Relaxed structures: amorphous Ta54Ge26Ti20 oxide

A learned potential made each cell by melting and quenching, and DFT then relaxed it at 0 K.

A cell of the glass, with its volume free (Ge8O68Ta16Ti6), relaxed in r2SCAN+rVV10:
98
Lattice="10.9948 0 0 0 10.9948 0 0 0 10.9948" pbc="T T T"
Ge 10.61 5.344 0.059
O 7.016 8.048 0.164
O 9.272 6.474 0.28
O 0.741 7.984 0.321
Ta 10.747 9.551 0.525
O 3.291 0.796 0.634
O 3.296 9.205 0.742
O 8.516 1.861 0.997
Ge 2.858 2.454 1.001
O 4.096 3.692 1.062
Ta 7.509 6.467 1.128
Ta 5.962 3.94 1.325
O 3.265 6.598 1.392
O 7.96 4.471 1.578
O 10.701 4.59 1.649
O 0.715 10.575 1.79
O 5.737 5.743 1.941
O 10.907 1.946 2.012
Ta 9.465 3.178 1.989
O 9.587 9.086 1.955
O 5.42 10.707 2.139
Ge 3.824 9.946 2.33
O 2.301 2.352 2.647
O 6.188 2.565 2.586
O 7.73 7.116 2.81
Ta 1.062 0.934 3.136
Ge 6.135 0.911 3.188
Ti 3.873 6.762 3.169
O 4.254 8.491 3.24
O 2.644 10.793 3.332
O 7.744 0.516 3.739
O 10.075 6.601 3.717
Ge 9.928 9.305 3.665
O 9.101 2.974 3.836
O 10.247 0.05 3.854
O 2.217 6.656 3.928
O 4.82 1.166 4.336
O 0.444 8.712 4.328
O 4.813 6.04 4.561
Ti 8.508 6.991 4.552
O 8.571 8.87 4.636
Ta 9.135 1.343 4.85
O 0.366 1.978 4.801
Ta 0.609 6.851 4.896
O 7.73 5.325 5.045
O 2.834 3.717 5.162
O 0.506 4.907 5.217
O 5.585 3.668 5.541
Ta 4.212 2.432 5.554
Ta 6.072 5.524 5.826
O 7.57 1.784 5.948
Ta 1.098 3.373 6.026
O 9.772 7.018 6.11
O 6.729 7.425 6.098
O 5.923 10.227 6.292
O 2.478 1.716 6.37
O 9.677 0.437 6.46
O 1.289 7.234 6.733
O 2.295 9.929 6.698
O 4.123 7.883 6.807
Ge 5.724 8.608 6.898
O 4.901 1.564 7.094
O 10.437 3.324 7.141
Ta 6.659 0.796 7.203
Ge 2.242 0.456 7.534
Ti 2.522 8.335 7.481
O 5.725 5.271 7.694
O 1.89 4.081 7.786
Ti 10.013 7.503 7.811
O 10.759 9.193 8.024
O 0.66 0.941 8.053
O 7.911 10.568 8.107
Ta 10.035 10.974 8.288
O 8.075 4.372 8.369
Ge 9.804 4.254 8.465
O 6.849 2.088 8.647
O 10.468 5.902 8.618
O 8.44 7.881 8.601
O 5.896 8.839 8.646
O 3.319 0.333 8.898
Ta 6.326 4.079 9.089
O 4.366 3.625 9.171
O 9.329 1.364 9.403
Ta 2.686 4.365 9.418
O 2.625 8.669 9.356
O 3.405 6.168 9.575
Ta 7.451 9.155 9.686
O 10.123 3.87 10.172
O 9.385 9.81 10.18
O 0.915 10.618 10.274
Ti 7.756 1.435 10.377
Ti 2.686 10.529 10.392
O 6.944 10.841 10.55
O 1.956 3.047 10.613
O 6.437 5.27 10.576
O 1.304 5.675 10.569
O 6.475 2.863 10.797
Ta 2.525 7.302 10.862

A cell of the glass, with its volume free (Ge8O68Ta16Ti6), relaxed in r2SCAN+rVV10:
98
Lattice="10.9335 0 0 0 10.9335 0 0 0 10.9335" pbc="T T T"
O 6.689 3.832 0.036
O 4.941 10.618 0.082
O 1.801 4.042 0.241
O 8.136 6.031 0.247
O 7.748 0.422 0.287
O 2.345 9.742 0.297
Ti 0.277 2.559 0.355
Ti 6.283 5.666 0.436
Ta 3.242 0.527 0.557
O 4.471 5.202 0.74
O 1.5 1.397 0.958
Ge 3.284 4.069 1.208
O 3.875 2.411 1.379
O 9.79 1.995 1.532
O 6.7 9.424 1.831
Ta 7.962 0.788 2.181
O 6.12 1.151 2.203
O 0.153 4.102 2.413
O 6.294 6.207 2.416
O 4.064 8.375 2.391
O 3.603 0.153 2.539
O 9.308 10.284 2.55
O 0.982 6.924 2.594
O 2.849 4.692 2.84
Ta 5.933 8.048 2.89
Ti 4.75 1.932 3.118
O 5.477 3.609 3.086
Ge 1.244 5.295 3.124
O 8.238 2.311 3.387
Ta 10.05 2.785 3.38
O 1.312 9.387 3.352
Ta 3.159 9.559 3.574
O 7.482 10.924 4.03
O 3.031 2.106 4.058
O 7.42 8.227 4.059
O 0.302 1.653 4.246
Ta 5.674 5.084 4.184
Ti 0.846 7.814 4.22
Ta 8.894 9.472 4.181
O 5.157 6.958 4.43
O 10.007 7.936 4.406
O 5.053 9.514 4.426
O 2.801 7.816 4.726
O 5.477 1.448 4.793
O 9.816 4.033 4.8
O 0.899 5.781 4.844
O 7.096 5.05 5.318
Ta 1.888 1.655 5.416
O 2.598 10.623 5.414
Ta 6.072 10.753 5.431
O 4.284 4.866 5.462
O 9.938 10.436 5.468
O 1.504 3.585 5.983
Ta 3.996 6.951 6.027
Ta 10.736 4.784 6.266
O 7.604 9.794 6.273
O 0.997 8.569 6.422
O 9.258 6.01 6.552
O 3.329 2.137 6.743
O 0.771 1.034 6.989
Ti 7.552 5.821 7.049
O 3.867 8.597 6.967
Ge 2.398 9.622 7.018
Ge 9.139 10.255 7.026
O 5.315 0.161 7.101
O 5.749 6.844 7.052
Ti 2.99 4.096 7.217
O 3.045 5.956 7.287
O 10.224 3.434 7.49
O 0.572 6.085 7.714
O 9.051 0.828 7.89
O 7.503 4.234 7.934
O 9.637 8.852 7.926
Ge 10.544 1.782 8.039
Ge 0.146 7.85 7.951
Ta 4.256 1.328 8.236
O 2.957 10.793 8.18
O 4.457 3.522 8.31
O 1.819 4.088 8.582
O 7.683 7.01 8.596
O 1.439 8.761 8.789
O 6.03 1.768 9.025
Ta 5.607 7.58 8.961
O 6.291 9.343 8.979
Ta 6.211 3.65 9.185
O 5.693 5.601 9.46
O 3.869 7.915 9.518
O 10.393 6.979 9.581
O 0.018 1.73 9.718
Ta 0.848 5.303 9.744
O 3.371 1.57 9.914
Ge 8.702 7.24 10.071
Ge 2.349 8.306 10.255
O 10.442 4.29 10.401
O 8.464 8.866 10.616
O 1.796 6.705 10.705
Ta 6.735 9.801 10.83
O 6.077 7.65 10.892

A cell of the glass, with its volume free (Ge8O68Ta16Ti6), relaxed in r2SCAN+rVV10:
98
Lattice="11.02 0 0 0 11.02 0 0 0 11.02" pbc="T T T"
O 3.775 2.866 0.254
O 8.552 6.355 0.425
O 6.011 1.819 0.522
O 7.951 3.904 0.511
O 1.626 0.152 0.638
O 9.886 1.996 0.644
O 1.193 3.618 0.728
Ta 7.925 2.011 0.936
Ta 3.59 7.217 1.199
O 2.159 8.618 1.152
Ta 6.992 5.672 1.306
O 5.571 4.452 1.419
O 1.861 6.264 1.361
O 5.798 7.216 1.507
Ta 0.41 7.711 1.652
Ti 3.096 10.603 1.736
O 9.966 9.062 1.771
O 4.404 9.171 1.816
Ta 4.74 2.841 1.991
O 10.692 6.049 2.146
O 8.43 0.621 2.182
O 4.098 1.023 2.224
Ta 1.091 4.679 2.348
O 6.766 2.495 2.648
O 3.1 3.908 2.624
O 7.351 9.212 2.553
Ge 5.792 8.574 2.699
O 3.818 6.474 2.932
O 10.665 3.606 3.011
Ta 9.022 10.091 3.001
O 7.391 5.665 3.151
O 2.364 10.499 3.339
O 0.762 8.217 3.488
O 10.63 10.806 3.801
O 5.018 3.404 4.008
O 1.659 5.186 4.12
Ge 0.995 9.815 4.154
Ta 3.727 4.974 4.279
O 5.245 8.435 4.32
Ta 6.715 2.4 4.601
O 8.617 2.441 4.581
Ge 9.848 3.706 4.56
O 6.518 0.499 4.707
Ge 7.407 5.56 4.941
O 8.702 9.419 4.853
O 9.174 5.262 5.01
O 5.473 5.836 5.038
O 3.939 0.083 5.739
O 0.077 3.342 5.708
O 3.376 6.6 5.679
O 3.013 3.967 5.756
O 6.964 4.031 5.803
O 7.335 7.107 5.875
O 1.364 9.746 5.851
Ta 5.078 7.538 6.018
Ge 1.339 4.49 6.12
Ti 5.672 0.209 6.346
Ti 7.92 8.811 6.284
O 5.753 2.069 6.412
O 6.177 9.317 6.448
O 0.885 6.151 6.456
O 1.599 1.107 6.943
O 3.369 8.572 6.956
Ta 2.683 10.509 7.005
Ge 2.203 7.128 7.106
O 7.537 0.239 7.473
Ti 6.266 3.474 7.687
O 1.354 3.984 7.885
O 5.494 7.244 7.882
O 8.903 8.994 7.883
O 0.882 8.12 7.983
Ge 1.727 2.354 8.135
O 4.556 10.626 8.085
O 4.956 4.544 8.218
O 7.772 4.196 8.409
O 2.959 6.338 8.479
O 3.282 2.005 8.796
O 9.336 6.61 8.796
O 1.974 10.421 8.945
O 6.007 2.179 8.963
Ta 10.407 8.153 9.007
Ta 8.191 10.62 9.043
Ta 4.678 6.127 9.282
O 0.604 1.839 9.531
Ti 4.947 9.594 9.578
O 10.149 10.142 9.631
O 6.789 9.593 9.726
Ta 8.502 5.239 9.822
O 10.138 4.27 9.909
Ta 4.604 1.694 10.107
Ti 0.817 11.014 10.116
O 6.499 5.772 10.189
O 4.323 8.057 10.24
O 8.064 0.991 10.272
O 0.009 7.822 10.709
O 4.308 10.879 10.717
Ge 10.937 3.022 10.783
O 3.899 5.789 10.995

A cell of the glass, with its volume free (Ge7O71Ta18Ti6), relaxed in r2SCAN+rVV10:
102
Lattice="11.2857 0 0 0 11.2857 0 0 0 11.2857" pbc="T T T"
O 4.978 6.185 0.091
Ta 7.78 9.044 0.089
O 10.469 5.26 0.215
Ta 11.118 7.408 0.263
O 3.055 8.163 0.363
Ti 0.991 4.484 0.483
O 0.546 9.139 0.529
Ta 8.433 1.359 0.808
O 6.106 9.69 1.016
O 1.284 6.333 1.095
Ta 3.413 6.435 1.138
O 7.93 5.466 1.184
O 6.617 0.944 1.258
Ge 2.125 9.304 1.341
O 8.728 10.438 1.289
O 9.09 3.152 1.401
O 2.945 10.802 1.411
Ta 4.844 0.174 1.522
O 1.397 3.332 1.8
O 4.117 1.894 2.109
O 7.618 8.022 2.055
O 10.45 7.544 2.25
O 3.247 5.035 2.383
O 4.636 7.449 2.394
O 9.558 1.156 2.52
Ta 8.896 6.453 2.455
O 1.929 8.353 2.846
Ta 5.898 8.74 2.801
Ta 2.991 3.159 2.941
O 9.828 4.878 3.024
O 11.232 10.075 3.142
O 4.957 10.395 3.109
Ta 9.438 10.594 3.067
Ta 9.121 3.129 3.385
O 7.502 1.853 3.692
O 7.626 10.327 3.761
Ti 0.41 8.276 3.867
O 1.99 2.241 4.25
O 8.305 6.659 4.256
O 4.081 3.846 4.357
O 7.871 4.136 4.423
O 10.577 2.709 4.46
O 0.036 6.601 4.532
O 6.337 8.232 4.566
O 9.689 9.007 4.715
O 9.523 0.211 4.964
Ta 7.478 0.678 5.107
Ti 7.963 8.476 5.363
Ti 0.731 2.615 5.546
O 0.869 9.063 5.484
O 5.894 5.614 5.594
O 5.667 0.405 5.699
Ge 4.281 4.945 5.658
O 1.089 4.381 5.753
Ta 7.736 5.459 5.789
Ge 11.146 5.612 5.937
O 3.361 6.432 5.884
Ta 10.858 10.365 5.906
O 0.838 0.554 6.194
O 4.475 9.105 6.237
O 8.069 1.993 6.288
O 9.587 4.802 6.367
O 7.448 9.995 6.382
O 8.009 7.2 6.639
Ge 5.701 10.243 6.726
O 4.356 3.768 6.968
Ge 3.904 7.67 7.044
O 10.813 2.527 7.092
O 0.005 6.706 7.28
O 7.321 4.211 7.422
O 10.213 10.121 7.568
Ta 9.143 2.965 7.659
O 1.963 2.691 7.837
O 2.479 8.177 7.944
Ti 1.47 0.956 7.95
Ge 5.745 3.606 8.035
O 5.13 7.051 8.14
O 3.089 0.179 8.224
O 2.352 5.458 8.349
Ge 1.361 6.892 8.335
O 5.953 1.938 8.428
O 5.61 10.534 8.419
O 8.887 1.298 8.543
O 0.336 0.393 9.18
Ta 4.623 0.735 9.182
Ta 2.632 3.837 9.345
O 9.514 3.918 9.27
O 5.029 4.572 9.318
Ti 9.792 11.265 9.285
O 3.689 2.341 9.813
Ta 5.874 6.366 9.771
O 0.541 7.211 9.827
O 7.516 5.475 9.898
O 8.45 10.103 9.994
O 0.989 3.502 10.202
O 6.642 8.032 10.257
O 7.72 2.724 10.836
O 4.715 0.074 10.879
O 9.772 0.862 10.931
Ta 8.679 4.371 10.97
O 2.767 4.947 11.043
O 9.255 7.767 11.267

A cell of the glass, with its volume free (Ge8O68Ta16Ti6), relaxed in r2SCAN+rVV10:
98
Lattice="11.071 0 0 0 11.071 0 0 0 11.071" pbc="T T T"
O 6.308 0.078 0.547
O 6.334 3.819 0.707
Ge 4.494 8.716 0.66
O 9.001 5.056 0.836
Ta 5.383 5.465 0.787
O 4.612 1.984 0.928
O 1.388 5.53 0.888
O 10.977 9.956 0.933
Ti 10.018 3.24 1.035
Ta 6.569 1.921 1.075
Ta 2.876 2.529 1.202
O 3.745 4.523 1.245
O 4.312 7.077 1.241
O 9.208 7.674 1.52
O 2.253 0.799 1.581
O 8.609 2.225 1.601
O 6.786 6.172 1.787
O 4.242 9.802 1.978
O 0.305 3.078 2.073
Ti 9.844 9.248 2.218
Ge 8.462 6.318 2.342
Ta 2.328 5.387 2.607
O 8.71 10.572 2.66
O 6.706 1.385 2.855
Ti 3.067 10.805 2.897
O 2.589 3.176 2.964
O 1.854 7.154 3.058
O 9.538 5.168 3.152
Ta 8.575 1.238 3.581
O 10.424 1.508 3.695
O 10.807 8.83 3.652
O 1.021 4.781 3.786
O 3.874 5.446 3.802
O 4.253 0.648 3.906
O 7.887 7.131 3.851
Ta 0.841 2.715 4.096
O 2.356 9.579 4.125
O 1.76 0.915 4.281
O 8.269 2.997 4.347
Ta 1.075 7.865 4.674
Ge 10.055 5.13 4.836
O 5.894 2.6 4.998
O 8.483 0.334 5.321
O 10.63 3.555 5.294
O 6.1 5.162 5.343
O 10.883 6.613 5.32
Ge 7.212 3.771 5.499
O 5.362 7.513 5.493
Ge 1.899 10.719 5.544
Ta 4.963 1.163 5.561
Ta 4.145 6.002 5.556
Ta 7.195 6.918 5.56
O 2.61 7.062 5.646
O 1.977 3.028 5.713
O 8.492 5.281 5.777
O 7.905 8.617 6.018
O 0.975 9.194 6.119
O 6.087 10.826 6.307
O 3.527 10.611 6.438
O 0.875 0.424 6.782
Ta 8.152 10.314 6.789
O 4.18 2.08 6.953
O 3.735 4.825 6.969
O 7.335 3.048 7.104
Ti 2.731 3.224 7.251
O 6.816 6.67 7.56
O 9.783 9.799 7.557
Ti 4.885 10.007 7.594
Ge 0.433 10.095 7.772
O 7.802 0.584 8.19
O 10.001 2.346 8.282
O 4.365 8.279 8.303
O 6.847 9.339 8.332
O 2.121 1.828 8.485
Ti 8.195 2.514 8.54
O 1.267 4.099 8.456
O 1.341 8.821 8.609
O 5.091 11.065 8.966
Ta 6.427 7.485 9.141
O 8.3 4.31 9.203
Ge 2.808 8.168 9.228
O 0.274 0.106 9.298
Ta 0.546 2.319 9.3
O 2.608 6.446 9.496
O 10.908 6.354 9.649
O 8.114 7.121 9.912
Ta 6.911 10.846 9.872
Ta 1.307 5.216 10.093
Ta 9.219 5.586 10.13
O 5.521 6.063 10.063
O 7.289 1.787 10.179
O 10.66 3.98 10.384
O 8.717 10.378 10.413
O 5.926 8.852 10.643
O 1.937 3.186 10.723
O 3.101 9.042 10.698
Ge 10.338 10.944 10.75
O 10.587 1.631 10.998
